Relaxed structures: I4/mmm ZrAl3(001) on I-42d ZnSnAs2(110)

6 cells of ZrAl3(001) on 2 of ZnSnAs2(110), with [010] along [1-10]; the film is strained by +3.6% and −2.3% in the plane and −0.1% along its normal. The learned potential PET-MAD placed the film on the substrate, for up to three pairs of terminations. DFT then relaxed up to 6 Å on each side of the interface, with the rest of the substrate held and the rest of the film rigid, and the same atoms of each slab alone.

The interface (72 Al, 44 As, 22 Sn, 22 Zn and 24 Zr atoms), relaxed in r2SCAN+rVV10:
184
Lattice="4.7749 6.7572 0 -9.5624 6.7572 0 0 0 51.2" pbc="T T F"
As -2.312 4.075 6.708
As -6.959 7.546 6.652
As 0.21 7.546 6.652
As -4.705 10.832 6.708
Sn -9.188 6.585 7.336
Sn -2.019 6.585 7.336
Zn -6.889 9.847 7.371
Zn 0.28 9.847 7.371
Zn -6.056 6.801 8.834
Zn 1.112 6.801 8.834
As -5.923 4.325 8.887
As 1.245 4.325 8.887
Sn -1.184 3.35 8.96
Sn -3.578 10.108 8.96
As -3.691 7.495 9.093
As 3.478 7.495 9.093
As -7.218 7.519 10.922
As -0.05 7.519 10.922
Sn -4.774 3.385 11.044
Sn -7.168 10.142 11.044
As -2.319 4.293 11.15
Zn -2.385 6.745 11.062
As -4.713 11.051 11.15
Zn -4.779 13.503 11.062
As -1.139 0.924 13.01
As -3.533 7.681 13.01
Zn -1.197 3.379 13.107
Sn -5.978 6.757 13.107
Sn 1.191 6.757 13.107
Zn -3.591 10.136 13.107
As 1.136 4.144 13.204
As -1.258 10.901 13.204
As -2.448 4.144 15.078
As -4.842 10.901 15.078
Sn 0 0 15.176
Zn -4.781 3.379 15.176
Zn 2.388 3.379 15.176
Sn -2.394 6.757 15.176
As -7.117 7.681 15.273
As 0.051 7.681 15.273
As -5.92 4.303 17.147
As 1.248 4.303 17.147
Sn -1.197 3.379 17.244
Zn -5.978 6.757 17.244
Zn 1.191 6.757 17.244
Sn -3.591 10.136 17.244
As -3.645 7.522 17.341
As 3.523 7.522 17.341
As -7.229 7.522 19.215
As -0.061 7.522 19.215
Zn 0 0 19.313
Sn -4.781 3.379 19.313
Sn 2.388 3.379 19.313
Zn -2.394 6.757 19.313
As -2.336 4.303 19.41
As -4.73 11.06 19.41
As -1.139 0.924 21.284
As -3.533 7.681 21.284
Zn -1.197 3.379 21.381
Sn -5.978 6.757 21.381
Sn 1.191 6.757 21.381
Zn -3.591 10.136 21.381
As 1.136 4.144 21.479
As -1.258 10.901 21.479
As -4.889 10.877 23.309
Zn -4.756 3.386 23.408
Zn 2.369 3.356 23.425
As -2.444 4.158 23.352
Sn -4.803 13.483 23.438
Sn -2.374 6.775 23.466
As -7.143 7.661 23.558
As 0.083 7.715 23.566
As -1.251 11.003 25.293
As 1.257 4.308 25.372
Sn -1.182 3.326 25.502
Zn -6.061 6.702 25.543
Zn 1.209 6.728 25.515
As -3.744 7.524 25.585
Sn -3.802 10.224 25.602
As 3.64 7.487 25.683
Sn 2.885 4.264 27.432
Sn -0.797 9.758 27.534
Zn 0.511 0.954 27.581
Zn -2.795 6.67 27.635
As -0.181 6.982 27.604
As -2.652 3.591 27.718
As -6.447 8.183 27.711
As -3.614 11.92 27.832
Al -1.081 2.249 29.508
Al 1.269 5.633 29.633
Zr -1.526 5.166 29.678
Zr 4.069 6.091 29.732
Zr 0.904 8.497 29.71
Zr 1.688 2.769 29.791
Al -4.314 4.617 29.794
Zr -4.723 7.363 29.813
Al -1.957 7.967 29.834
Zr -2.307 10.745 29.836
Al -7.482 6.742 29.864
Al -5.067 10.096 29.914
Al 0.078 3.963 31.744
Al 2.484 7.33 31.739
Al 0.438 1.149 31.791
Al -2.663 3.393 31.779
Al 2.825 4.53 31.816
Al -3.091 6.233 31.832
Al -0.285 6.773 31.79
Al -0.691 9.607 31.822
Al -5.875 5.659 31.856
Al -6.297 8.459 31.856
Al -3.494 9.009 31.867
Al -3.938 11.82 31.855
Zr 1.66 2.832 33.835
Zr -1.496 5.078 33.816
Zr 4.042 6.22 33.839
Zr 0.902 8.465 33.808
Al -1.11 2.272 33.949
Al 1.275 5.646 33.932
Zr -4.702 7.334 33.873
Zr -2.304 10.716 33.863
Al -4.283 4.52 33.98
Al -7.502 6.774 33.995
Al -1.896 7.895 33.968
Al -5.11 10.156 33.993
Al 0.485 1.144 36.084
Al -2.703 3.396 36.084
Al 0.082 3.957 36.107
Al 2.872 4.522 36.084
Al -5.89 5.649 36.084
Al -3.105 6.21 36.107
Al -0.315 6.775 36.084
Al 2.47 7.336 36.107
Al -6.293 8.462 36.107
Al -3.503 9.027 36.084
Al -0.718 9.588 36.107
Al -3.905 11.841 36.107
Al 1.674 2.831 38.235
Al -1.513 5.083 38.235
Al 4.062 6.209 38.235
Al -4.701 7.336 38.235
Al 0.874 8.462 38.235
Al -2.313 10.714 38.235
Zr -1.113 2.266 38.35
Zr -4.3 4.519 38.35
Zr 1.275 5.645 38.35
Zr -7.487 6.771 38.35
Zr -1.912 7.897 38.35
Zr -5.1 10.15 38.35
Al 0.478 1.141 40.364
Al -2.709 3.393 40.364
Al 0.078 3.957 40.359
Al 2.866 4.52 40.364
Al -5.896 5.646 40.364
Al -3.11 6.209 40.359
Al -0.322 6.772 40.364
Al 2.466 7.335 40.359
Al -6.297 8.461 40.359
Al -3.509 9.024 40.364
Al -0.722 9.588 40.359
Al -3.91 11.84 40.359
Zr -1.117 2.266 42.389
Zr -4.304 4.518 42.389
Zr 1.271 5.644 42.389
Zr -7.492 6.771 42.389
Zr -1.917 7.897 42.389
Zr -5.104 10.149 42.389
Al 1.67 2.83 42.482
Al -1.517 5.083 42.482
Al 4.058 6.209 42.482
Al -4.705 7.335 42.482
Al 0.87 8.461 42.482
Al -2.317 10.714 42.482
Al 0.479 1.146 44.595
Al -2.709 3.398 44.595
Al 0.08 3.956 44.576
Al 2.866 4.524 44.595
Al -5.896 5.651 44.595
Al -3.108 6.208 44.576
Al -0.321 6.777 44.595
Al 2.467 7.334 44.576
Al -6.295 8.46 44.576
Al -3.509 9.029 44.595
Al -0.72 9.587 44.576
Al -3.908 11.839 44.576

The strained slab of I4/mmm ZrAl3(001) alone (72 Al and 24 Zr atoms), relaxed in r2SCAN+rVV10:
96
Lattice="4.7749 6.7572 0 -9.5624 6.7572 0 0 0 28" pbc="T T F"
Al -1.143 2.273 6.505
Al -4.331 4.525 6.505
Al 1.244 5.652 6.505
Al -7.518 6.778 6.505
Al -1.943 7.904 6.505
Al -5.131 10.156 6.505
Zr 1.644 2.836 6.696
Zr -1.543 5.089 6.696
Zr 4.032 6.215 6.696
Zr -4.731 7.341 6.696
Zr 0.844 8.467 6.696
Zr -2.343 10.72 6.696
Al 0.45 1.147 8.644
Al -2.738 3.4 8.644
Al 2.837 4.526 8.644
Al -5.925 5.652 8.644
Al -0.35 6.779 8.644
Al -3.538 9.031 8.644
Al 0.049 3.962 8.658
Al -3.138 6.214 8.658
Al 2.437 7.34 8.658
Al -6.325 8.466 8.658
Al -0.751 9.593 8.658
Al -3.938 11.845 8.658
Zr 1.644 2.837 10.687
Zr -1.544 5.09 10.687
Zr 4.031 6.216 10.687
Zr -4.731 7.342 10.687
Zr 0.844 8.468 10.687
Zr -2.344 10.72 10.687
Al -1.144 2.274 10.822
Al -4.331 4.526 10.822
Al 1.244 5.652 10.822
Al -7.519 6.778 10.822
Al -1.944 7.905 10.822
Al -5.131 10.157 10.822
Al 0.453 1.149 12.936
Al -2.735 3.402 12.936
Al 2.841 4.528 12.936
Al -5.922 5.654 12.936
Al -0.347 6.78 12.936
Al -3.534 9.033 12.936
Al 0.05 3.963 12.959
Al -3.137 6.215 12.959
Al 2.438 7.341 12.959
Al -6.325 8.468 12.959
Al -0.75 9.594 12.959
Al -3.937 11.846 12.959
Al 1.643 2.836 15.087
Al -1.545 5.089 15.087
Al 4.03 6.215 15.087
Al -4.732 7.341 15.087
Al 0.843 8.467 15.087
Al -2.345 10.72 15.087
Zr -1.144 2.272 15.202
Zr -4.332 4.524 15.202
Zr 1.243 5.65 15.202
Zr -7.519 6.777 15.202
Zr -1.944 7.903 15.202
Zr -5.132 10.155 15.202
Al 0.447 1.147 17.216
Al -2.741 3.399 17.216
Al 0.046 3.962 17.211
Al 2.834 4.525 17.216
Al -5.928 5.651 17.216
Al -3.141 6.215 17.211
Al -0.353 6.778 17.216
Al 2.434 7.341 17.211
Al -6.329 8.467 17.211
Al -3.541 9.03 17.216
Al -0.754 9.593 17.211
Al -3.941 11.845 17.211
Zr -1.148 2.271 19.241
Zr -4.336 4.524 19.241
Zr 1.239 5.65 19.241
Zr -7.523 6.776 19.241
Zr -1.948 7.902 19.241
Zr -5.136 10.155 19.241
Al 1.639 2.836 19.334
Al -1.549 5.088 19.334
Al 4.026 6.215 19.334
Al -4.736 7.341 19.334
Al 0.839 8.467 19.334
Al -2.349 10.719 19.334
Al 0.447 1.151 21.447
Al -2.74 3.404 21.447
Al 0.048 3.961 21.428
Al 2.834 4.53 21.447
Al -5.928 5.656 21.447
Al -3.14 6.214 21.428
Al -0.353 6.782 21.447
Al 2.436 7.34 21.428
Al -6.327 8.466 21.428
Al -3.541 9.035 21.447
Al -0.752 9.592 21.428
Al -3.94 11.845 21.428

The interface (72 Al, 44 As, 22 Sn, 22 Zn and 24 Zr atoms), relaxed in r2SCAN+rVV10:
184
Lattice="4.7749 6.7572 0 -9.5624 6.7572 0 0 0 51.2" pbc="T T F"
As -2.312 4.075 6.642
As -6.959 7.546 6.587
As 0.21 7.546 6.587
As -4.705 10.832 6.642
Sn -9.188 6.585 7.27
Sn -2.019 6.585 7.27
Zn -6.889 9.847 7.305
Zn 0.28 9.847 7.305
As -5.923 4.325 8.822
As 1.245 4.325 8.822
Zn -6.056 6.801 8.769
Zn 1.112 6.801 8.769
Sn -1.184 3.35 8.894
Sn -3.578 10.108 8.894
As -3.691 7.495 9.028
As 3.478 7.495 9.028
As -7.218 7.519 10.857
As -0.05 7.519 10.857
Sn -4.774 3.385 10.978
Zn -2.385 6.745 10.997
Sn -7.168 10.142 10.978
Zn -4.779 13.503 10.997
As -2.319 4.293 11.084
As -4.713 11.051 11.084
As -1.139 0.924 12.944
As -3.533 7.681 12.944
Zn -1.197 3.379 13.042
Sn -5.978 6.757 13.042
Sn 1.191 6.757 13.042
Zn -3.591 10.136 13.042
As 1.136 4.144 13.139
As -1.258 10.901 13.139
As -2.448 4.144 15.013
As -4.842 10.901 15.013
Sn 0 0 15.11
Zn -4.781 3.379 15.11
Zn 2.388 3.379 15.11
Sn -2.394 6.757 15.11
As -7.117 7.681 15.208
As 0.051 7.681 15.208
As -5.92 4.303 17.082
As 1.248 4.303 17.082
Sn -1.197 3.379 17.179
Zn -5.978 6.757 17.179
Zn 1.191 6.757 17.179
Sn -3.591 10.136 17.179
As -3.645 7.522 17.276
As 3.523 7.522 17.276
Zn 0 0 19.247
Sn -4.781 3.379 19.247
Sn 2.388 3.379 19.247
Zn -2.394 6.757 19.247
As -7.229 7.522 19.15
As -0.061 7.522 19.15
As -2.336 4.303 19.345
As -4.73 11.06 19.345
As -1.139 0.924 21.219
As -3.533 7.681 21.219
Zn -1.197 3.379 21.316
Sn -5.978 6.757 21.316
Sn 1.191 6.757 21.316
Zn -3.591 10.136 21.316
As 1.136 4.144 21.413
As -1.258 10.901 21.413
As -2.553 4.167 23.174
Zn -7.103 10.069 23.294
As -4.813 10.898 23.339
Sn -9.505 6.767 23.416
Sn -2.39 6.762 23.386
Zn -0.066 10.108 23.356
As -7.049 7.642 23.548
As 0.081 7.683 23.489
As 1.285 4.336 25.112
Sn -1.117 3.382 25.175
As -5.971 4.231 25.333
Zn 1.443 6.743 25.316
Sn -3.616 10.051 25.534
Zn -6.005 6.652 25.592
As -3.673 7.444 25.586
As -1.041 0.814 25.672
As 0.186 7.295 27.261
Sn 0.051 9.908 27.336
Sn 2.042 3.331 27.405
As -2.298 4.259 27.362
Zn -2.187 6.862 27.41
Zn -0.469 2.043 27.94
As -6.674 6.889 28.136
As -4.215 10.291 28.206
Al 0.4 6.846 29.689
Al -6.092 11.369 29.695
Al -2.059 3.432 29.763
Al 0.752 3.998 29.766
Al -2.525 6.274 29.849
Al 3.201 7.371 29.754
Al -8.373 7.918 29.833
Al -5.562 8.511 29.803
Al -2.746 8.953 29.786
Al -3.114 11.914 29.791
Al -5.165 5.703 29.869
Al -0.13 9.745 29.941
Al -0.429 2.302 31.889
Al -3.624 4.59 31.902
Zr -0.827 5.139 31.852
Al 1.962 5.697 31.877
Al -6.789 6.831 31.939
Al -1.24 7.941 31.881
Zr 1.558 8.511 31.878
Zr -7.197 9.649 31.898
Al -4.412 10.2 31.87
Zr -4.81 12.998 31.913
Zr -4.024 7.407 32.008
Zr -1.646 10.772 32.008
Al -2.015 3.436 33.983
Al 0.76 4.012 33.975
Al -5.206 5.693 34.03
Al -2.405 6.247 33.998
Al 0.37 6.815 33.98
Al 3.153 7.387 33.989
Al -8.406 7.954 33.996
Al -5.625 8.517 34.006
Al -2.824 9.073 34.022
Al -0.021 9.63 33.999
Al -6.017 11.327 33.993
Al -3.233 11.899 34.008
Zr -0.829 5.129 36.027
Zr -4.017 7.381 36.027
Zr 1.558 8.508 36.027
Zr -7.204 9.634 36.027
Zr -1.629 10.76 36.027
Zr -4.817 13.012 36.027
Al -0.43 2.315 36.142
Al -3.618 4.567 36.142
Al 1.957 5.693 36.142
Al -6.805 6.82 36.142
Al -1.23 7.946 36.142
Al -4.418 10.198 36.142
Al -2.021 3.442 38.27
Al 0.764 4.003 38.293
Al -5.209 5.695 38.27
Al -2.424 6.256 38.293
Al 0.366 6.821 38.27
Al 3.151 7.382 38.293
Al -8.396 7.947 38.27
Al -5.611 8.508 38.293
Al -2.821 9.073 38.27
Al -0.036 9.634 38.293
Al -6.009 11.325 38.27
Al -3.224 11.887 38.293
Al -0.83 5.128 40.379
Al -4.017 7.381 40.379
Al 1.558 8.507 40.379
Al -7.205 9.633 40.379
Al -1.63 10.759 40.379
Al -4.817 13.012 40.379
Zr -0.429 2.311 40.534
Zr -3.616 4.563 40.534
Zr 1.959 5.689 40.534
Zr -6.804 6.815 40.534
Zr -1.229 7.942 40.534
Zr -4.416 10.194 40.534
Al -2.023 3.443 42.544
Al -5.211 5.695 42.544
Al 0.364 6.821 42.544
Al -8.398 7.948 42.544
Al -2.823 9.074 42.544
Al -6.011 11.326 42.544
Al 0.764 4.001 42.555
Al -2.423 6.253 42.555
Al 3.152 7.38 42.555
Al -5.611 8.506 42.555
Al -0.036 9.632 42.555
Al -3.223 11.884 42.555
Zr -0.436 2.309 44.502
Zr -3.624 4.562 44.502
Zr 1.951 5.688 44.502
Zr -6.811 6.814 44.502
Zr -1.236 7.941 44.502
Zr -4.423 10.193 44.502
Al -0.837 5.127 44.683
Al -4.024 7.38 44.683
Al 1.551 8.506 44.683
Al -7.212 9.632 44.683
Al -1.637 10.758 44.683
Al -4.824 13.011 44.683

The strained slab of I4/mmm ZrAl3(001) alone (72 Al and 24 Zr atoms), relaxed in r2SCAN+rVV10:
96
Lattice="4.7749 6.7572 0 -9.5624 6.7572 0 0 0 28" pbc="T T F"
Al -1.974 3.413 6.597
Al 0.814 3.976 6.597
Al -5.161 5.666 6.597
Al -2.374 6.229 6.597
Al 0.414 6.792 6.597
Al 3.201 7.355 6.597
Al -8.349 7.918 6.597
Al -5.561 8.481 6.597
Al -2.774 9.044 6.597
Al 0.014 9.607 6.597
Al -5.961 11.297 6.597
Al -3.174 11.86 6.597
Al -0.38 2.287 8.698
Al -3.568 4.539 8.698
Zr -0.78 5.103 8.698
Al 2.007 5.666 8.698
Al -6.755 6.792 8.698
Zr -3.967 7.355 8.698
Al -1.18 7.918 8.698
Zr 1.607 8.481 8.698
Zr -7.155 9.607 8.698
Al -4.367 10.17 8.698
Zr -1.58 10.733 8.698
Zr -4.767 12.986 8.698
Al -1.974 3.413 10.78
Al 0.814 3.976 10.768
Al -5.161 5.666 10.78
Al -2.374 6.229 10.768
Al 0.414 6.792 10.78
Al 3.201 7.355 10.768
Al -8.349 7.918 10.78
Al -5.561 8.481 10.768
Al -2.774 9.044 10.78
Al 0.014 9.607 10.768
Al -5.961 11.297 10.78
Al -3.174 11.86 10.768
Zr -0.78 5.102 12.794
Zr -3.967 7.354 12.794
Zr 1.608 8.481 12.794
Zr -7.155 9.607 12.794
Zr -1.58 10.733 12.794
Zr -4.767 12.985 12.794
Al -0.38 2.288 12.909
Al -3.568 4.54 12.909
Al 2.007 5.666 12.909
Al -6.755 6.792 12.909
Al -1.18 7.919 12.909
Al -4.368 10.171 12.909
Al -1.971 3.415 15.037
Al -5.159 5.667 15.037
Al 0.416 6.794 15.037
Al -8.346 7.92 15.037
Al -2.771 9.046 15.037
Al -5.959 11.298 15.037
Al 0.814 3.976 15.06
Al -2.374 6.229 15.06
Al 3.201 7.355 15.06
Al -5.561 8.481 15.06
Al 0.013 9.607 15.06
Al -3.174 11.86 15.06
Al -0.78 5.101 17.146
Al -3.968 7.354 17.146
Al 1.607 8.48 17.146
Al -7.155 9.606 17.146
Al -1.58 10.732 17.146
Al -4.768 12.985 17.146
Zr -0.379 2.284 17.301
Zr -3.567 4.536 17.301
Zr 2.008 5.662 17.301
Zr -6.754 6.788 17.301
Zr -1.179 7.914 17.301
Zr -4.367 10.167 17.301
Al -1.974 3.416 19.311
Al 0.814 3.974 19.322
Al -5.161 5.668 19.311
Al -2.373 6.226 19.322
Al 0.414 6.794 19.311
Al 3.202 7.352 19.322
Al -8.349 7.92 19.311
Al -5.561 8.479 19.322
Al -2.774 9.047 19.311
Al 0.014 9.605 19.322
Al -5.961 11.299 19.311
Al -3.173 11.857 19.322
Zr -0.386 2.282 21.269
Zr -3.574 4.535 21.269
Zr 2.001 5.661 21.269
Zr -6.761 6.787 21.269
Zr -1.186 7.913 21.269
Zr -4.374 10.166 21.269
Al -0.787 5.1 21.45
Al -3.974 7.353 21.45
Al 1.601 8.479 21.45
Al -7.162 9.605 21.45
Al -1.587 10.731 21.45
Al -4.774 12.984 21.45
